Relaxed crystal structures

Mo26Ga (Im-3m), no spin, relaxed in r2SCAN:
{"group": "Im-3m", "cell": {"a": 9.442}, "sites": [["Ga", "2a", 0, 0, 0], ["Mo", "16f", 0.1686, 0.1686, 0.1686], ["Mo", "12e", 0.3306, 0, 0], ["Mo", "24h", 0, 0.3336, 0.3336]]}

Mo26Ag (Im-3m), no spin, relaxed in r2SCAN:
{"group": "Im-3m", "cell": {"a": 9.464}, "sites": [["Ag", "2a", 0, 0, 0], ["Mo", "16f", 0.1702, 0.1702, 0.1702], ["Mo", "12e", 0.3317, 0, 0], ["Mo", "24h", 0, 0.3333, 0.3333]]}

Mo26Au (Im-3m), no spin, relaxed in r2SCAN:
{"group": "Im-3m", "cell": {"a": 9.468}, "sites": [["Au", "2a", 0, 0, 0], ["Mo", "16f", 0.1706, 0.1706, 0.1706], ["Mo", "12e", 0.3315, 0, 0], ["Mo", "24h", 0, 0.3333, 0.3333]]}
